Relaxed structures: P4/nmm BiOCl(001) on Fd-3m C(100)

2 cells of BiOCl(001) on 5 of C(100), with [1-10] along [01-3]; the film is strained by +2.2% and +2.2% in the plane and −2.8% along its normal. The learned potential PET-MAD placed the film on the substrate, for up to three pairs of terminations. DFT then relaxed up to 6 Å on each side of the interface, with the rest of the substrate held and the rest of the film rigid, and the same atoms of each slab alone.

The interface (12 Bi, 80 C, 12 Cl, 10 H and 12 O atoms), relaxed in r2SCAN+rVV10:
126
Lattice="2.5165 5.0329 0 -5.0329 2.5165 0 0 0 50.4" pbc="T T F"
H -0.246 1.26 7.354
H -2.762 3.776 7.354
H -0.246 3.776 7.354
H -2.762 6.292 7.354
H -0.246 6.293 7.354
H -1.362 1.256 8.119
H -3.878 3.772 8.119
H -1.362 3.772 8.119
H 1.154 3.772 8.119
H -1.362 6.288 8.119
C -2.368 1.259 8.371
C 0.148 1.259 8.371
C -2.368 3.776 8.371
C 0.148 3.776 8.371
C -2.368 6.292 8.371
C -2.522 2.517 9.206
C -0.005 2.517 9.206
C -2.522 5.034 9.206
C -0.005 5.033 9.206
C 2.511 5.034 9.206
C -3.776 2.517 10.105
C -1.26 2.517 10.105
C 1.256 2.517 10.105
C -1.26 5.033 10.105
C 1.256 5.033 10.105
C -1.258 1.258 10.988
C -3.774 3.774 10.988
C -1.258 3.775 10.988
C 1.259 3.775 10.988
C -1.258 6.291 10.988
C -2.517 1.258 11.876
C 0 1.258 11.876
C -2.517 3.774 11.876
C 0 3.774 11.876
C -2.517 6.291 11.876
C 0 0 12.762
C -2.517 2.517 12.762
C 0 2.517 12.762
C -2.517 5.033 12.762
C 0 5.033 12.762
C -3.775 2.517 13.651
C -1.258 2.517 13.651
C 1.258 2.517 13.651
C -1.258 5.033 13.651
C 1.258 5.033 13.651
C -1.258 1.258 14.541
C -3.775 3.775 14.541
C -1.258 3.775 14.541
C 1.258 3.775 14.541
C -1.258 6.291 14.541
C -2.516 1.258 15.431
C 0 1.258 15.431
C -2.517 3.775 15.431
C 0 3.775 15.431
C -2.517 6.291 15.431
C 0 0 16.321
C -2.517 2.517 16.321
C 0 2.517 16.321
C -2.517 5.033 16.321
C 0 5.033 16.321
C -3.775 2.517 17.21
C -1.258 2.517 17.21
C 1.258 2.517 17.21
C -1.258 5.033 17.21
C 1.258 5.033 17.21
C -1.254 1.257 18.089
C -3.775 3.777 18.106
C -1.26 3.776 18.088
C 1.262 3.763 18.108
C -1.262 6.302 18.113
C -0.001 1.218 19.001
C -2.508 1.287 18.958
C -0.006 3.748 18.954
C -2.514 3.816 19
C -2.52 6.293 19.059
C 0.007 5.035 19.758
C -0.018 2.43 19.856
C -2.49 2.607 19.857
C -2.496 5.047 19.971
C 2.5 5.018 19.977
C -1.256 2.524 20.794
C -1.156 5.046 20.79
C 1.165 5.029 20.796
C 1.202 2.468 20.86
C -3.728 2.565 20.86
C -1.81 1.275 21.475
C -0.7 3.77 21.471
C 0.682 3.762 21.47
C -0.678 6.314 21.465
C -3.715 3.775 21.704
Cl -2.335 6.159 23.898
Cl -1.042 2.304 24.092
Bi -3.581 3.597 25.212
Bi 0.212 4.856 25.3
O -0.413 0.442 26.478
O -2.946 1.707 26.479
O 0.847 2.971 26.476
O -1.677 4.232 26.468
Bi -1.057 2.347 27.687
Bi -2.307 6.106 27.704
Cl -3.556 3.601 28.988
Cl 0.219 4.859 28.988
Cl -1.036 2.345 31.089
Cl -2.295 6.12 31.089
Bi -3.554 3.605 32.388
Bi 0.221 4.863 32.388
O -0.408 0.457 33.612
O -2.927 1.715 33.612
O 0.848 2.974 33.612
O -1.666 4.232 33.612
Bi -1.038 2.345 34.835
Bi -2.296 6.12 34.835
Cl -3.556 3.601 36.133
Cl 0.219 4.859 36.133
Cl -1.036 2.345 38.234
Cl -2.295 6.12 38.234
Bi -3.561 3.612 39.542
Bi 0.214 4.87 39.542
O -0.412 0.461 40.755
O -2.929 1.719 40.754
O 0.846 2.978 40.754
O -1.671 4.236 40.755
Bi -1.048 2.348 41.972
Bi -2.306 6.123 41.972
Cl -3.554 3.608 43.312
Cl 0.22 4.867 43.312

The strained slab of P4/nmm BiOCl(001) alone (12 Bi, 12 Cl and 12 O atoms), relaxed in r2SCAN+rVV10:
36
Lattice="2.5165 5.0329 0 -5.0329 2.5165 0 0 0 33.6" pbc="T T F"
Cl -0.126 1.278 7.1
Cl -1.384 5.051 7.101
Bi -2.641 2.542 8.44
Bi 1.134 3.797 8.439
O -0.753 3.167 9.657
O -3.271 4.426 9.658
O 0.504 5.684 9.658
O -2.012 6.942 9.657
Bi -0.125 1.285 10.871
Bi -1.383 5.06 10.871
Cl -2.638 2.533 12.176
Cl 1.137 3.791 12.176
Cl -0.119 1.278 14.277
Cl -1.377 5.052 14.277
Bi -2.636 2.537 15.576
Bi 1.139 3.795 15.576
O -0.748 3.164 16.8
O -3.267 4.422 16.8
O 0.508 5.68 16.8
O -2.006 6.939 16.8
Bi -0.12 1.277 18.023
Bi -1.378 5.052 18.023
Cl -2.638 2.533 19.321
Cl 1.137 3.791 19.321
Cl -0.119 1.278 21.422
Cl -1.377 5.052 21.422
Bi -2.643 2.544 22.73
Bi 1.132 3.802 22.73
O -0.753 3.168 23.943
O -3.269 4.426 23.942
O 0.506 5.684 23.942
O -2.011 6.943 23.943
Bi -0.13 1.28 25.16
Bi -1.388 5.055 25.16
Cl -2.636 2.541 26.5
Cl 1.138 3.799 26.5
